Relaxed surfaces of ZrSiS (P4/nmm)

Miller indices refer to the conventional cell with roughly a = 3.5 Å, c = 8.1 Å. A slab's termination, or an adsorbate's site, needn't be the most stable one. Unless it was free, the lattice is the bulk crystal's, which may come from another functional.

A (111) slab (10 S, 10 Si and 10 Zr atoms), relaxed in r2SCAN:
30
Lattice="5.0202 0 0 2.5101 8.522 0 0 0 25.7058" pbc="T T F"
S 2.51 2.5 7.607
Zr 5.02 1.758 7.803
Si 3.775 7.807 8.036
Si 6.265 7.807 8.036
S 5.02 4.499 8.259
Zr 2.51 5.28 8.642
Zr 2.51 1.019 9.947
S 5.02 1.855 10.261
Si 3.763 7.062 10.404
Si 6.277 7.062 10.404
S 2.51 3.754 10.722
Zr 5.02 4.575 10.964
Zr 5.02 0.237 12.333
S 2.51 1.095 12.57
Si 3.768 6.304 12.853
Si 6.272 6.304 12.853
S 5.02 2.991 13.136
Zr 2.51 3.849 13.373
Zr 5.02 8.033 14.742
S 5.02 0.332 14.984
Si 3.763 5.546 15.302
Si 6.277 5.546 15.302
S 2.51 2.231 15.445
Zr 5.02 3.067 15.759
Zr 2.51 7.328 17.064
S 5.02 8.109 17.446
Si 3.775 4.801 17.67
Si 6.265 4.801 17.67
Zr 2.51 2.328 17.903
S 5.02 1.586 18.098

A (212) slab (14 S, 14 Si and 14 Zr atoms), relaxed in r2SCAN:
42
Lattice="7.9377 0 0 1.5875 8.741 0 0 0 25.3409" pbc="T T F"
S 8.392 7.141 7.474
Si 7.674 2.006 7.812
Zr 2.636 8.208 8.207
Si 1.982 2.157 8.648
Zr 8.456 4.584 8.629
S 5.132 7.805 8.817
S 2.859 5.572 8.938
Si 4.337 2.46 9.278
Zr 5.923 0.107 9.358
Si 6.741 2.767 9.966
Zr 5.117 5.105 10.073
S 7.521 6.18 10.428
S 1.927 8.337 10.542
Si 1.183 3.023 10.818
Zr 2.79 0.665 10.9
Si 3.58 3.294 11.536
Zr 1.985 5.668 11.496
S 5.177 0.162 11.902
S 4.366 6.769 11.927
Si 5.938 3.601 12.287
Zr 7.52 1.298 12.382
Zr 6.768 6.198 12.959
Si 8.349 3.896 13.054
S 1.984 0.727 13.414
S 9.111 7.335 13.439
Zr 4.365 1.828 13.845
Si 2.77 4.202 13.805
Zr 3.56 6.831 14.441
Si 5.167 4.474 14.522
S 6.01 7.901 14.799
S 6.767 1.317 14.913
Zr 1.233 2.391 15.268
Si 7.547 4.73 15.375
Zr 8.365 7.39 15.983
Si 2.013 5.036 16.063
S 3.491 1.925 16.403
S 2.806 8.432 16.524
Zr 5.832 2.912 16.712
Si 4.368 5.339 16.693
Zr 5.302 8.03 17.134
Si 6.614 5.49 17.529
S 5.896 0.356 17.867

A (101) slab (10 S, 10 Si and 10 Zr atoms), relaxed in r2SCAN:
30
Lattice="3.5498 0 0 0 8.884 0 0 0 30.4431" pbc="T T F"
S 2.662 1.839 7.478
Si 2.662 6.952 7.807
Zr 0.887 0.347 8.686
Zr 2.662 4.3 8.737
Si 0.887 6.423 9.389
S 0.887 2.871 9.978
S 2.662 0.331 10.689
Si 2.662 5.688 11.137
Zr 2.662 2.965 11.929
Zr 0.887 7.711 11.989
Si 0.887 5.002 12.759
S 0.887 1.444 13.185
S 2.662 7.802 13.99
Si 2.662 4.27 14.417
Zr 2.662 1.545 15.178
Zr 0.887 6.294 15.265
Si 0.887 3.569 16.026
S 0.887 0.037 16.453
S 2.662 6.395 17.258
Si 2.662 2.837 17.684
Zr 2.662 0.128 18.454
Zr 0.887 4.874 18.514
Si 0.887 2.151 19.306
S 0.887 7.508 19.754
S 2.662 4.968 20.465
Si 2.662 1.416 21.054
Zr 0.887 3.539 21.706
Zr 2.662 7.492 21.758
Si 0.887 0.887 22.636
S 0.887 6 22.965

A (201) slab (12 S, 12 Si and 12 Zr atoms), relaxed in r2SCAN:
36
Lattice="3.5498 0 0 0 16.6703 0 0 0 25.4052" pbc="T T F"
Si 2.662 16.413 7.686
S 2.662 11.438 8.049
S 0.887 4.494 8.341
Zr 0.887 1.865 8.37
Si 2.662 7.885 9.008
Zr 2.662 13.867 9.018
Si 0.887 16.03 9.343
Zr 0.887 10.139 9.52
S 2.662 2.307 10.112
Zr 2.662 5.205 10.149
S 0.887 12.749 10.499
Si 0.887 7.471 10.604
Si 2.662 15.659 11.215
S 2.662 10.454 11.503
Zr 0.887 1.118 11.669
S 0.887 4.064 11.876
Si 2.662 7.06 12.444
Zr 2.662 13.169 12.426
Zr 0.887 9.191 12.979
Si 0.887 15.3 12.961
S 2.662 1.625 13.529
Zr 2.662 4.571 13.736
S 0.887 11.906 13.902
Si 0.887 6.701 14.19
Si 2.662 14.888 14.801
S 2.662 9.61 14.906
Zr 0.887 0.485 15.256
S 0.887 3.382 15.293
Zr 2.662 12.221 15.886
Si 2.662 6.33 16.062
Zr 0.887 8.493 16.387
Si 0.887 14.475 16.397
Zr 2.662 3.824 17.036
S 2.662 1.195 17.064
S 0.887 10.922 17.356
Si 0.887 5.946 17.719

A (110) slab (10 S, 10 Si and 10 Zr atoms), relaxed in r2SCAN with the first 12 atoms held:
30
Lattice="5.0202 0 0 0 8.144 0 0 0 26.2955" pbc="T T F"
Si 1.255 0 11.265
Si 3.765 0 11.265
Zr 2.51 2.186 12.52
S 0 3.072 12.52
S 2.51 5.072 12.52
Zr 0 5.958 12.52
Si 1.255 0 13.775
Si 3.765 0 13.775
Zr 0 2.186 15.03
S 2.51 3.072 15.03
S 0 5.072 15.03
Zr 2.51 5.958 15.03
S 0 2.99 7.354
S 2.51 5.154 7.354
Zr 2.51 2.322 7.751
Zr 0 5.822 7.751
Si 1.255 0 8.652
Si 3.765 0 8.652
Zr 0 2.174 10.031
Zr 2.51 5.97 10.031
S 2.51 3.104 10.055
S 0 5.04 10.055
Si 1.255 0 16.311
Si 3.765 0 16.311
Zr 2.51 2.258 17.465
Zr 0 5.886 17.465
S 0 3.1 17.601
S 2.51 5.044 17.601
Si 1.255 0 18.71
Si 3.765 0 18.71
